Relaxed surfaces of Ba6Nb3TlRu2O18 (P-3m1)

Miller indices refer to the conventional cell with roughly a = 5.8 Å, c = 15.4 Å. A slab's termination, or an adsorbate's site, needn't be the most stable one. Unless it was free, the lattice is the bulk crystal's, which may come from another functional.

A (0001) slab (12 Ba, 6 Nb, 36 O, 4 Ru and 2 Tl atoms, net moment 8 μB), relaxed in r2SCAN+rVV10:
60
Lattice="5.7673 0 0 0 9.9892 0 0 0 31.2562" pbc="T T F"
Tl 0 9.984 8.218
Ba 0 3.441 9.835
O 1.472 0.834 9.886
O 4.295 0.834 9.886
O 2.884 3.262 9.921
Ba 2.884 8.212 9.904
O 0 8.302 9.914
O 1.394 5.859 9.968
O 4.373 5.859 9.968
Nb 2.884 1.676 10.807
Nb 0 6.656 10.851
Ba 2.884 4.975 12.039
Ba 0 0.016 12.075
O 1.409 2.501 12.18
O 4.358 2.501 12.18
O 0 4.957 12.218
O 1.478 7.528 12.226
O 4.29 7.528 12.226
O 2.884 9.94 12.201
Ru 0 3.321 13.325
Ru 2.884 8.333 13.341
Ba 2.884 1.665 14.404
Ba 0 6.659 14.423
O 0 1.653 14.487
O 1.456 4.159 14.489
O 4.311 4.159 14.489
O 2.884 6.641 14.496
O 1.43 9.172 14.5
O 4.337 9.172 14.5
Nb 0 0.007 15.642
Nb 2.884 4.987 15.614
O 1.428 0.836 16.767
O 4.34 0.836 16.767
O 2.884 3.341 16.769
O 1.453 5.812 16.756
O 4.314 5.812 16.756
O 0 8.343 16.76
Ba 2.884 8.325 16.833
Ba 0 3.33 16.852
Ru 2.884 1.674 17.931
Ru 0 6.651 17.915
O 2.884 0.037 19.038
O 1.406 7.456 19.031
O 4.361 7.456 19.031
O 1.474 2.493 19.076
O 4.293 2.493 19.076
O 0 5.044 19.055
Ba 0 0.02 19.217
Ba 2.884 4.978 19.181
Nb 0 3.318 20.449
Nb 2.884 8.328 20.405
O 0 1.733 21.335
O 2.884 6.681 21.343
O 1.489 9.125 21.288
O 4.278 9.125 21.288
Ba 2.884 1.553 21.421
O 1.412 4.16 21.37
O 4.356 4.16 21.37
Ba 0 6.772 21.352
Tl 2.884 4.999 23.038

A (0001) slab (6 Ba, 3 Nb, 18 O, 2 Ru and 1 Tl atoms, net moment 4 μB), relaxed in r2SCAN+rVV10 with the first 13 atoms held:
30
Lattice="5.7673 0 0 -2.8836 4.9946 0 0 0 29.295" pbc="T T F"
O 0 1.65 12.533
Ba 2.884 1.665 12.457
O -1.454 4.169 12.533
O 1.454 4.169 12.533
Nb 0 0 13.667
O 1.429 0.825 14.801
O 4.338 0.825 14.801
O 2.884 3.344 14.801
Ba 0 3.33 14.877
Ru 2.884 1.665 15.958
O 2.884 0.042 17.086
O 1.479 2.476 17.086
O 4.289 2.476 17.086
Ba 0 3.33 7.775
O 1.477 0.853 7.969
O 4.29 0.853 7.969
O 2.884 3.289 7.969
Nb 2.884 1.665 8.806
Ba 0 0 10.022
O -1.389 2.528 10.275
O 1.389 2.528 10.275
O 0 4.934 10.275
Ru 0 3.33 11.346
Ba 0 0 17.148
Nb 0 3.33 18.371
Ba 2.884 1.665 19.295
O 0 1.711 19.355
O -1.402 4.139 19.355
O 1.402 4.139 19.355
Tl 0 0 21.028
